Relaxed structures from a DFT study of AlHCl adsorbed on Ru(0001)

They can include metastable forms and reference structures, such as a clean host or a free molecule. Learned potentials proposed many of the starting structures, and made any amorphous part.

A slab (AlClHRu64), relaxed in rev-vdW-DF2 with the first 32 atoms held:
67
Lattice="10.8425 0 0 -5.4212 9.3898 0 0 0 22.5" pbc="T T F"
Ru 0 1.565 6
Ru 2.711 1.565 6
Ru 5.421 1.565 6
Ru 8.132 1.565 6
Ru -1.355 3.912 6
Ru 1.355 3.912 6
Ru 4.066 3.912 6
Ru 6.777 3.912 6
Ru -2.711 6.26 6
Ru 0 6.26 6
Ru 2.711 6.26 6
Ru 5.421 6.26 6
Ru -4.066 8.607 6
Ru -1.355 8.607 6
Ru 1.355 8.607 6
Ru 4.066 8.607 6
Ru 1.355 0.783 8.138
Ru 4.066 0.783 8.138
Ru 6.777 0.783 8.138
Ru 9.487 0.783 8.138
Ru 0 3.13 8.138
Ru 2.711 3.13 8.138
Ru 5.421 3.13 8.138
Ru 8.132 3.13 8.138
Ru -1.355 5.477 8.138
Ru 1.355 5.477 8.138
Ru 4.066 5.477 8.138
Ru 6.777 5.477 8.138
Ru -2.711 7.825 8.138
Ru 0 7.825 8.138
Ru 2.711 7.825 8.138
Ru 5.421 7.825 8.138
Ru 0.009 1.562 10.278
Ru 2.713 1.563 10.28
Ru 5.418 1.567 10.258
Ru 8.148 1.564 10.26
Ru -1.351 3.907 10.277
Ru 1.362 3.903 10.276
Ru 4.077 3.906 10.278
Ru 6.782 3.906 10.267
Ru -2.705 6.259 10.268
Ru 0.01 6.253 10.259
Ru 2.711 6.254 10.258
Ru 5.427 6.259 10.268
Ru -4.059 8.604 10.272
Ru -1.347 8.609 10.255
Ru 1.361 8.592 10.264
Ru 4.071 8.612 10.257
Ru 1.357 0.774 12.334
Ru 4.05 0.775 12.333
Ru 9.51 0.777 12.334
Ru -0.001 3.129 12.335
Ru 2.719 3.131 12.334
Ru 5.41 3.147 12.331
Ru 8.151 3.149 12.33
Ru -1.351 5.486 12.329
Ru 1.358 5.474 12.335
Ru 4.064 5.489 12.329
Ru 6.777 5.475 12.328
Ru -2.696 7.828 12.334
Ru 5.413 7.825 12.333
Ru 6.779 0.847 12.389
Ru -0.046 7.794 12.353
Ru 2.762 7.795 12.35
H 6.768 1.203 14.031
Al 1.368 8.666 14.314
Cl 1.345 8.529 16.411

A slab (AlClHRu64), relaxed in rev-vdW-DF2 with the first 32 atoms held:
67
Lattice="10.8425 0 0 -5.4212 9.3898 0 0 0 22.5" pbc="T T F"
Ru 0 1.565 6
Ru 2.711 1.565 6
Ru 5.421 1.565 6
Ru 8.132 1.565 6
Ru -1.355 3.912 6
Ru 1.355 3.912 6
Ru 4.066 3.912 6
Ru 6.777 3.912 6
Ru -2.711 6.26 6
Ru 0 6.26 6
Ru 2.711 6.26 6
Ru 5.421 6.26 6
Ru -4.066 8.607 6
Ru -1.355 8.607 6
Ru 1.355 8.607 6
Ru 4.066 8.607 6
Ru 1.355 0.783 8.138
Ru 4.066 0.783 8.138
Ru 6.777 0.783 8.138
Ru 9.487 0.783 8.138
Ru 0 3.13 8.138
Ru 2.711 3.13 8.138
Ru 5.421 3.13 8.138
Ru 8.132 3.13 8.138
Ru -1.355 5.477 8.138
Ru 1.355 5.477 8.138
Ru 4.066 5.477 8.138
Ru 6.777 5.477 8.138
Ru -2.711 7.825 8.138
Ru 0 7.825 8.138
Ru 2.711 7.825 8.138
Ru 5.421 7.825 8.138
Ru 2.709 1.562 10.25
Ru 0.008 1.561 10.274
Ru 5.428 1.556 10.26
Ru 8.144 1.563 10.251
Ru -1.349 3.909 10.279
Ru 1.362 3.911 10.281
Ru 4.073 3.909 10.269
Ru 6.783 3.908 10.268
Ru 0.007 6.246 10.254
Ru -2.702 6.257 10.267
Ru 2.715 6.255 10.268
Ru 5.427 6.254 10.27
Ru -4.058 8.601 10.278
Ru -1.36 8.609 10.258
Ru 1.369 8.609 10.258
Ru 4.071 8.601 10.278
Ru 1.359 0.774 12.333
Ru 4.05 0.809 12.346
Ru 6.804 0.808 12.348
Ru 9.487 0.775 12.332
Ru 0.004 3.129 12.333
Ru 2.723 3.126 12.328
Ru 5.422 3.117 12.336
Ru 8.128 3.126 12.329
Ru -1.365 5.451 12.331
Ru 1.37 5.455 12.331
Ru 4.063 5.477 12.332
Ru 6.784 5.478 12.331
Ru -2.729 7.823 12.337
Ru 2.736 7.824 12.335
Ru 5.422 7.818 12.332
Ru 0.003 7.771 12.387
H 0.019 7.41 14.031
Al 0.003 9.318 14.337
Cl 5.431 0.048 16.433
